Relaxed structures: amorphous Zn77Zr23 oxide

A learned potential made each cell by melting and quenching, and DFT then relaxed it at 0 K.

A cell of the glass, with its volume free (O54Zn34Zr10), relaxed in r2SCAN+rVV10:
98
Lattice="10.6624 0 0 0 10.6624 0 0 0 10.6624" pbc="T T T"
Zr 7.292 4.88 0.085
Zn 1.773 6.227 0.153
O 6.551 0.827 0.43
O 0.846 1.972 0.622
Zr 7.205 9.514 0.585
O 8.653 3.208 0.773
Zn 4.51 7.666 0.821
O 2.542 7.959 0.787
O 0.633 4.784 0.859
Zn 0.073 0.133 1.066
O 3.876 1.155 1.178
Zn 4.046 4.502 1.319
O 5.937 3.921 1.508
O 8.886 10.469 1.523
O 10.219 7.592 1.703
Zn 5.652 1.972 1.938
O 7.84 5.916 1.888
Zn 1.173 3.261 2.211
O 4.739 6.334 2.191
Zn 10.525 5.709 2.428
Zn 1.317 8.258 2.377
O 7.014 8.863 2.415
Zn 2.907 0.205 2.51
Zn 8.712 2.89 2.692
O 2.944 3.659 2.669
O 1.084 10.184 2.655
Zn 8.643 7.517 2.883
O 7.332 1.576 3.06
Zr 6.378 5.428 3.21
O 10.323 3.752 3.287
O 1.7 6.536 3.268
Zr 8.173 10.453 3.462
Zn 3.539 6.327 3.663
O 3.825 9.6 3.739
O 4.96 1.892 3.843
O 7.591 4.025 4.066
O 9.647 0.869 4.333
O 2.419 1.233 4.3
O 9.845 6.268 4.29
O 4.747 4.638 4.47
O 8.696 8.73 4.496
Zr 3.364 3.147 4.628
Zn 6.654 2.487 4.743
O 6.528 6.64 4.808
Zr 0.737 0.31 4.926
Zn 9.217 4.566 4.924
Zn 1.077 5.594 4.851
Zr 4.598 0.261 5.015
O 6.561 10.371 5.137
Zn 2.772 8.667 5.163
O 0.916 9.065 5.373
O 1.731 3.886 5.529
O 3.641 7.034 5.474
Zn 6.992 8.364 5.457
Zn 10.074 7.813 5.58
Zn 5.193 5.885 6.02
O 4.057 1.958 6.296
O 6.926 2.342 6.62
O 0.976 6.378 6.631
O 3.671 9.893 6.582
O 9.571 4.172 6.772
O 0.896 1.123 6.926
Zn 0.575 3.08 6.878
Zn 7.313 0.465 6.982
O 9.033 7.143 7.138
Zn 2.75 6.596 7.175
O 6.242 8.277 7.294
O 8.837 10.141 7.391
O 4.194 5.136 7.534
Zn 2.807 0.98 7.59
Zn 8.172 3.3 7.781
Zn 5.325 2.431 7.943
Zr 10.264 5.927 8.055
Zn 8.063 8.498 8.085
Zr 4.758 9.213 8.224
O 5.748 0.388 8.33
Zn 10.227 0.283 8.427
O 0.896 4.054 8.636
O 3.439 7.678 8.633
Zn 2.863 4.113 8.718
O 9.356 2.025 9.008
O 3.537 2.359 8.969
O 6.732 3.425 9.21
Zn 4.663 6.094 9.151
O 3.081 10.474 9.259
O 0.609 7.066 9.423
O 9.061 5.025 9.558
Zn 2.029 8.862 9.746
O 8.271 8.459 9.982
O 0.319 9.927 9.956
Zn 4.819 0.468 10.23
Zn 7.743 1.916 10.151
Zr 10.353 3.467 10.269
O 3.324 5.148 10.335
O 6.081 6.339 10.296
Zn 2.52 1.507 10.424
O 5.315 9.075 10.381
Zn 10.076 8.174 10.533

A cell of the glass, with its volume free (O54Zn34Zr10), relaxed in r2SCAN+rVV10:
98
Lattice="10.6636 0 0 0 10.6636 0 0 0 10.6636" pbc="T T T"
Zr 4.294 7.332 0.038
Zr 6.696 9.59 0.394
O 0.234 8.249 0.591
Zn 7.524 2.164 0.69
Zn 9.152 4.942 0.721
O 10.586 1.357 0.852
Zn 4.919 2.246 0.896
Zn 3.01 4.707 1.123
Zn 6.29 5.269 1.088
O 2.458 10.583 1.13
Zn 1.92 1.841 1.191
Zn 9.056 7.725 1.189
Zn 0.451 10.122 1.252
O 5.103 8.6 1.363
O 5.535 0.458 1.669
O 6.285 3.451 1.706
O 4.491 5.956 1.698
O 7.898 6.217 1.676
O 3.357 2.968 1.789
Zn 1.308 7.421 2.067
O 7.751 9.052 2.201
O 8.165 1.354 2.311
O 9.963 4.082 2.25
O 1.965 5.578 2.582
Zr 3.918 9.946 2.584
Zr 9.958 2.161 2.736
O 2.913 8.163 2.836
O 10.356 7.158 3.105
O 10.468 10.244 3.085
O 1.24 2.015 3.23
Zn 7.144 7.29 3.246
Zr 7.008 0.142 3.49
Zn 5.878 3.565 3.529
Zn 0.244 5.264 3.53
Zn 2.575 3.298 3.681
Zr 3.684 6.369 3.66
O 5.432 9.694 4.049
O 3.083 0.223 4.121
O 4.117 4.326 4.212
O 5.5 6.978 4.229
Zn 1.186 0.265 4.279
Zr 9.736 8.704 4.305
O 6.418 1.849 4.507
O 9.58 2.437 4.808
O 8.342 7.344 4.892
O 8.272 10.103 4.854
O 1.245 4.287 4.972
O 6.722 4.467 5.153
Zn 7.895 2.974 5.45
O 2.79 6.751 5.517
Zn 5.041 8.44 5.574
O 0.497 9.15 5.637
Zn 4.996 4.034 5.963
Zn 7.175 6.178 5.974
Zn 3.196 0.467 6.061
O 1.233 1.146 6.193
Zn 5.818 1.433 6.311
Zr 0.299 3.007 6.257
O 4.062 2.196 6.482
Zn 2.545 5.165 6.48
Zn 7.587 9.258 6.497
Zn 1.951 8.193 6.552
O 3.582 9.284 6.627
O 9.665 4.646 6.745
O 6.415 7.768 6.892
Zn 0.096 10.524 7.117
O 6.234 10.544 7.24
O 7.328 2.529 7.376
O 1.704 3.879 7.646
O 4.202 4.618 7.57
Zn 10.288 6.117 7.661
O 8.971 10.024 7.661
O 7.344 5.436 7.966
O 0.54 7.651 8.033
O 9.991 2.344 8.067
Zn 4.698 9.779 8.192
Zn 7.705 0.746 8.296
Zr 8.561 3.849 8.406
Zr 3.405 2.666 8.478
O 3.555 0.671 8.701
Zn 5.672 4.658 8.824
Zn 6.925 7.323 8.779
O 0.577 10.384 9.11
Zn 9.789 9.031 9.162
Zn 1.217 4.463 9.536
Zn 0.145 1.582 9.611
O 10.106 5.22 9.559
O 5.588 8.743 9.557
O 2.939 8.425 9.711
O 4.873 3.092 9.763
Zn 1.327 7.358 9.796
Zn 2.409 10.265 9.81
O 1.86 2.65 9.952
O 5.791 6.151 10.026
O 8.219 8.333 10.074
O 7.334 0.624 10.181
O 8.103 3.649 10.331
O 2.501 5.818 10.281

A cell of the glass, with its volume free (O54Zn34Zr10), relaxed in r2SCAN+rVV10:
98
Lattice="10.6171 0 0 0 10.6171 0 0 0 10.6171" pbc="T T T"
O 4.487 3.979 0.407
Zr 9.181 6.692 0.361
Zn 4.848 7.519 0.523
Zn 10.115 9.902 0.633
Zn 1.967 1.226 0.764
Zn 0.07 3.753 0.871
O 8.274 10.507 0.915
Zn 2.838 4.946 1.281
O 7.69 5.761 1.348
Zn 4.23 10.109 1.256
Zr 8.004 1.853 1.418
O 1.796 3.045 1.386
O 9.755 8.226 1.544
O 5.789 8.994 1.483
O 5.619 1.153 1.582
Zn 5.879 5.169 1.762
O 10.135 5.433 1.873
O 4.309 6.295 1.903
O 2.627 10.56 2.131
O 9.482 2.925 2.398
O 6.859 3.464 2.393
O 10.459 0.154 2.699
Zn 8.877 9.582 2.744
Zn 6.305 10.187 3.039
Zr 8.501 4.663 3.12
Zn 1.254 9.505 3.103
O 2.211 5.194 3.168
Zn 0.534 6.265 3.268
O 7.755 1.019 3.358
Zn 2.346 3.289 3.352
Zn 5.578 2.633 3.473
Zn 3.341 6.813 3.537
O 1.565 7.777 3.805
O 3.827 2.255 3.933
O 6.709 5.549 3.924
Zn 3.263 0.418 3.961
Zr 10.146 1.728 4.056
O 7.7 9.008 4.066
Zn 7.713 7.17 4.312
O 9.417 6.125 4.361
O 4.983 10.223 4.466
O 1.12 2.68 4.757
O 8.816 3.335 4.817
O 1.797 10.205 4.967
O 4.28 7.365 5.107
Zn 7.68 1.557 5.299
Zn 5.577 5.941 5.377
O 6.085 2.661 5.519
O 9.509 0.74 5.612
Zn 5.666 8.87 5.742
Zn 5.115 1.019 5.832
Zn 1.336 8.362 5.752
Zn 8.626 9.618 5.771
Zn 9.715 6.465 6.218
O 6.972 7.358 6.191
O 10.066 8.445 6.274
O 6.911 10.56 6.415
Zn 1.272 3.479 6.47
Zn 1.855 0.304 6.681
Zn 8.813 3.798 6.682
Zn 3.606 7.191 6.947
O 10.501 4.728 6.991
Zn 5.895 3.705 7.069
O 1.731 6.865 7.105
O 3.808 0.842 7.174
O 4.918 5.565 7.221
O 1.121 1.781 7.693
O 5.062 8.414 7.704
O 7.384 4.691 7.861
O 2.267 9.431 7.913
O 8.631 2.247 7.958
O 2.378 4.178 7.994
O 8.956 6.682 8.002
Zn 7.412 0.601 8.154
Zr 6.891 6.744 8.157
Zn 2.994 2.264 8.34
Zn 9.687 8.451 8.263
O 4.871 3.08 8.58
Zr 0.873 5.732 8.602
Zr 4.147 9.958 8.617
O 9.096 10.209 8.664
Zr 10.201 1.227 8.894
Zr 4.09 4.937 9.158
O 5.97 0.197 9.409
Zn 8.405 3.764 9.364
O 0.282 7.547 9.638
O 5.424 6.354 9.677
Zn 1.704 8.841 9.708
O 9.961 4.914 9.892
O 7.712 7.803 9.868
O 3.441 1.124 9.972
O 2.392 5.683 10.065
O 0.848 0.026 10.211
O 3.591 8.903 10.335
O 7.131 2.725 10.383
Zr 5.211 2.132 10.486
O 9.722 2.2 10.559
Zn 6.973 9.441 10.572

A cell of the glass, with its volume free (O57Zn35Zr11), relaxed in r2SCAN+rVV10:
103
Lattice="10.8999 0 0 0 10.8999 0 0 0 10.8999" pbc="T T T"
O 4.963 8.287 0.023
Zn 3.912 10 0.089
O 6.292 0.872 0.282
O 1.969 9.996 0.354
O 10.466 4.848 0.48
Zn 3.952 4.907 0.46
O 3.659 2.98 0.635
Zn 0.952 6.032 1.111
O 0.861 1.797 1.211
O 6.555 3.301 1.197
O 8.766 10.062 1.33
O 3.99 0.226 1.65
O 7.608 7.171 1.638
Zr 5.067 1.946 1.74
O 2.551 5.263 1.739
O 5.157 5.869 1.716
Zr 10.096 3.022 1.787
O 0.515 7.901 1.815
Zn 1.889 0.35 1.87
Zr 5.652 7.917 1.942
Zn 7.369 0.249 1.967
Zr 7.028 5.12 1.953
Zn 2.242 3.294 2.07
Zr 9.418 8.368 2.132
O 3.649 8.162 2.691
O 6.241 9.615 2.782
O 9.074 1.642 2.916
O 8.719 4.397 2.924
O 0.602 3.75 2.969
Zn 3.537 6.264 3.086
O 6.338 1.394 3.277
O 3.655 2.528 3.328
Zn 1.685 8.544 3.311
Zn 4.187 9.996 3.293
O 2.099 10.458 3.589
O 10.119 9.736 3.683
O 6.084 4.27 3.848
Zn 7.598 2.926 3.892
O 9.014 7.429 3.938
O 6.055 7.106 4.019
Zn 9.356 5.584 4.364
Zn 7.281 8.479 4.374
Zr 9.547 0.517 4.639
O 3.224 5.396 4.722
O 0.456 1.385 4.828
Zn 0.739 3.305 4.81
Zr 4.289 3.702 4.877
O 1.192 7.782 4.99
O 7.765 10.147 5.069
O 4.312 10.782 5.051
Zn 10.3 8.364 5.201
Zr 6.173 0.637 5.301
Zr 2.388 0.723 5.282
Zn 6.41 5.76 5.341
O 10.863 4.949 5.422
O 8.07 1.923 5.471
Zn 1.61 6.055 5.598
O 5.328 2.346 5.948
O 2.475 2.797 5.885
O 8.203 5.643 6.064
O 5.208 4.885 6.638
O 9.676 0.31 6.81
O 9.49 8.562 6.941
O 1.921 10.653 6.895
Zn 9.63 4.735 6.961
O 6.376 0.093 7.203
Zn 8.122 9.974 7.227
Zn 8.832 1.987 7.365
Zn 1.449 3.392 7.487
O 2.023 5.355 7.458
Zn 8.555 7.03 7.546
Zn 5.836 3.311 7.596
Zn 3.916 5.93 7.588
Zn 0.08 10.027 7.65
O 10.319 3.191 7.763
Zn 3.011 9.406 7.873
O 4.074 7.816 8.115
Zn 0.93 6.597 8.45
O 6.951 7.095 8.506
O 1.192 8.565 8.466
O 7.35 2.43 8.592
O 10.002 5.896 8.603
O 4.744 2.3 8.857
Zn 5.813 8.586 8.945
Zr 5.969 0.693 9.126
O 4.346 10.349 9.135
O 7.357 9.888 9.157
O 1.364 2.668 9.341
Zn 6.292 5.712 9.545
Zn 10.561 3.843 9.644
O 4.425 5.413 9.589
Zn 3.161 2.588 9.716
O 10.553 10.441 9.669
Zn 3.586 7.219 9.973
Zn 0.249 1.242 10.291
O 1.732 6.895 10.34
Zn 8.779 9.797 10.328
Zn 9.191 6.168 10.418
Zn 7.645 2.987 10.459
Zr 0.711 8.728 10.479
O 9.503 2.441 10.739
O 7.637 5.071 10.729
O 9.686 7.986 10.823

A cell of the glass, with its volume free (O54Zn34Zr10), relaxed in r2SCAN+rVV10:
98
Lattice="10.5866 0 0 0 10.5866 0 0 0 10.5866" pbc="T T T"
Zn 3.496 2.192 0.082
Zr 5.821 10.492 0.146
O 3.224 6.673 0.221
O 6.963 3.53 0.344
O 1.456 3.883 0.259
O 3.983 9.461 0.44
Zr 0.598 1.609 0.513
O 4.45 3.702 0.724
O 9.717 3.038 0.787
Zn 6.639 5.382 0.789
O 7.35 1.021 0.931
Zr 10.193 5.111 0.867
Zn 1.946 7.9 0.864
Zn 8.22 7.859 0.909
O 1.339 9.952 0.921
Zn 2.945 4.931 1.021
Zn 4.78 7.61 1.086
O 8.408 5.98 1.286
O 6.476 8.9 1.369
O 4.814 1.01 1.629
O 0.495 6.861 1.597
O 2.292 1.765 1.732
Zr 6.006 2.718 2.052
Zr 3.051 10.514 2.246
Zn 8.51 0.266 2.289
O 10.321 0.926 2.349
O 8.792 8.865 2.468
O 6.15 4.807 2.674
Zn 9.755 2.685 2.887
O 2.27 8.628 2.856
O 2.766 5.003 2.998
Zr 0.116 8.468 3.032
O 9.958 4.592 3.069
O 4.994 7.407 3.114
O 7.734 2.7 3.214
Zn 2.697 3.018 3.25
Zn 7.937 4.826 3.466
Zr 6.547 8.863 3.451
Zn 4.608 5.465 3.648
O 4.637 2.628 3.735
Zn 1.036 5.61 3.704
O 4.864 9.918 3.979
O 2.641 0.549 4.134
O 7.577 10.575 4.075
O 10.315 7.04 4.222
Zn 3.592 8.235 4.232
O 1.042 2.792 4.282
Zn 0.718 0.92 4.62
O 10.546 9.687 4.724
Zn 7.624 1.839 4.957
Zr 4.414 1.117 5.134
O 7.35 7.927 5.094
Zn 10.036 4.022 5.202
O 8.292 4.876 5.433
Zn 8.581 9.643 5.482
O 9.419 2.125 5.593
O 1.105 5.153 5.646
O 4.521 5.775 5.57
Zn 8.962 6.729 5.694
O 2.51 8.127 5.815
O 6.179 1.515 6.103
Zn 1.75 3.387 6.052
Zn 6.073 6.766 6.315
O 3.454 2.596 6.388
Zn 2.516 6.256 6.388
O 1.074 0.623 6.73
Zr 0.793 9.134 6.67
Zn 4.348 4.242 6.82
O 4.057 0.071 6.978
O 10.216 7.585 6.953
O 9.286 10.219 7.164
Zn 7.606 4.465 7.418
Zn 3.708 8.824 7.365
Zr 9.906 1.704 7.526
O 7.684 6.463 7.533
Zn 2.624 1.317 7.715
O 0.773 3.075 7.746
Zn 5.828 0.677 7.785
O 5.057 7.615 7.793
O 2.923 5.284 8.045
O 5.731 4.498 8.066
O 8.329 2.839 8.223
O 1.95 8.926 8.337
Zn 9.438 6.835 8.526
Zn 1.334 4.534 8.919
Zn 6.768 7.767 8.857
O 6.701 9.92 8.934
Zn 8.735 9.946 9.029
Zn 4.309 6.225 9.073
O 5.112 1.485 9.471
Zn 5.61 3.391 9.546
O 10.289 5.494 9.5
O 9.843 0.897 9.602
O 2.18 1.282 9.597
O 8.637 8.178 9.686
Zn 2.403 9.918 9.837
Zn 8.312 2.366 10.159
O 5.856 6.693 10.275

A cell of the glass, with its volume free (O54Zn34Zr10), relaxed in r2SCAN+rVV10:
98
Lattice="10.6759 0 0 0 10.6759 0 0 0 10.6759" pbc="T T T"
Zn 3.544 1.226 0.033
O 1.479 4.711 0.211
Zn 10.14 9.234 0.254
O 6.44 8.683 0.36
Zr 0.186 6.086 0.683
Zn 2.149 8.901 0.815
O 4.467 3.71 0.909
O 6.31 5.96 0.939
O 7.756 0.295 1.211
Zn 2.562 3.697 1.428
Zn 5.239 7.569 1.391
Zn 0.712 0.89 1.544
O 2.467 1.721 1.556
O 8.963 7.826 1.561
Zn 9.19 3.256 1.785
O 7.266 3.118 1.971
O 3.573 8.287 1.993
O 0.576 9.612 1.978
O 9.788 5.041 2.216
Zn 7.595 9.259 2.181
Zr 5.714 4.27 2.398
O 4.932 0.523 2.476
Zn 6.68 1.338 2.503
O 0.958 6.957 2.48
Zn 8.31 6.287 2.574
O 10.305 1.98 2.757
Zn 2.784 6.882 3.196
Zn 3.379 1.593 3.269
O 1.965 3.937 3.294
O 4.309 5.647 3.292
O 6.125 8.319 3.267
Zr 10.395 8.463 3.437
Zn 0.461 5.326 3.653
O 7.002 5.432 3.684
Zr 4.358 9.65 3.655
O 8.776 9.683 3.822
Zn 9.275 0.933 3.999
O 4.977 3.167 3.981
O 2.591 10.423 4.115
Zn 0.707 2.688 4.329
O 9.336 6.861 4.315
O 7.426 1.363 4.393
Zr 5.587 6.747 4.589
O 3.888 7.915 4.835
O 1.93 5.928 4.941
Zr 3.275 4.213 4.958
Zn 8.552 4.958 4.971
O 2.77 2.139 5.085
O 0.794 8.758 5.127
O 10.368 4.292 5.198
Zn 7.206 10.268 5.2
Zn 6.378 2.676 5.328
O 5.274 10.411 5.316
O 10.649 1.189 5.383
Zr 1.387 10.608 5.841
O 4.765 5.354 5.946
Zn 2.279 7.62 5.874
O 6.902 6.793 6.123
Zn 8.789 7.637 6.062
Zn 4.172 1.107 6.181
O 7.473 4.006 6.221
O 7.875 9.268 6.702
O 2.366 4.135 6.802
Zr 0.599 5.208 6.855
O 5.163 2.583 7.051
O 2.866 0.098 7.221
O 10.028 6.793 7.205
Zr 6.236 5.06 7.38
Zn 6.405 8.269 7.489
O 1.91 6.919 7.636
O 0.286 9.954 7.685
O 4.644 8.283 8.093
Zn 9.024 10.16 8.061
Zn 3.431 3.281 8.162
O 10.493 4.102 8.264
Zn 3.668 6.659 8.264
Zn 0.36 8.027 8.394
Zn 6.344 1.956 8.525
O 4.451 4.968 8.673
O 6.835 6.589 8.662
Zn 3.983 9.948 8.671
O 7.785 0.71 8.939
Zn 1.371 0.363 9.01
O 6.913 3.822 9.031
O 2.317 2.182 9.291
Zn 8.811 4.141 9.263
O 8.924 8.695 9.453
O 5.071 0.789 9.564
Zn 0.751 3.198 9.743
O 2.724 10.108 10.144
Zn 5.54 4.655 10.253
O 9.174 5.816 10.288
Zr 7.772 7.28 10.255
O 10.652 0.381 10.438
O 0.813 7.791 10.371
Zn 6.516 10.495 10.383
Zn 8.89 1.212 10.491
O 9.646 2.961 10.594
